Relaxed crystal structures

Ge2PoI2 (R3m), relaxed in r2SCAN+rVV10:
{"group": "R3m", "cell": {"a": 4.175, "c": 33.876}, "sites": [["I", "3a", 0, 0, 0], ["Ge", "3a", 0, 0, 0.3855], ["I", "3a", 0, 0, 0.7712], ["Ge", "3a", 0, 0, 0.1876], ["Po", "3a", 0, 0, 0.5662]]}

SnGeTeI2 (P3m1), relaxed in r2SCAN+rVV10:
{"group": "P3m1", "cell": {"a": 4.33, "c": 10.588}, "sites": [["Sn", "1a", 0, 0, 0], ["Ge", "1b", "1/3", "2/3", 0.3367], ["Te", "1c", "2/3", "1/3", 0.1811], ["I", "1a", 0, 0, 0.499], ["I", "1b", "1/3", "2/3", 0.8168]]}

Ge2TeI2 (P-3m1), relaxed in vdW-DF-cx:
{"group": "P-3m1", "cell": {"a": 4.193, "c": 10.321}, "sites": [["Te", "1a", 0, 0, 0], ["Ge", "2d", "1/3", "2/3", 0.1661], ["I", "2d", "2/3", "1/3", 0.338]]}

Ge2TeI2 (R3m), relaxed in vdW-DF-cx:
{"group": "R3m", "cell": {"a": 4.169, "c": 31.409}, "sites": [["Ge", "3a", 0, 0, 0], ["Ge", "3a", 0, 0, 0.1142], ["Te", "3a", 0, 0, 0.3904], ["I", "3a", 0, 0, 0.6096], ["I", "3a", 0, 0, 0.8378]]}
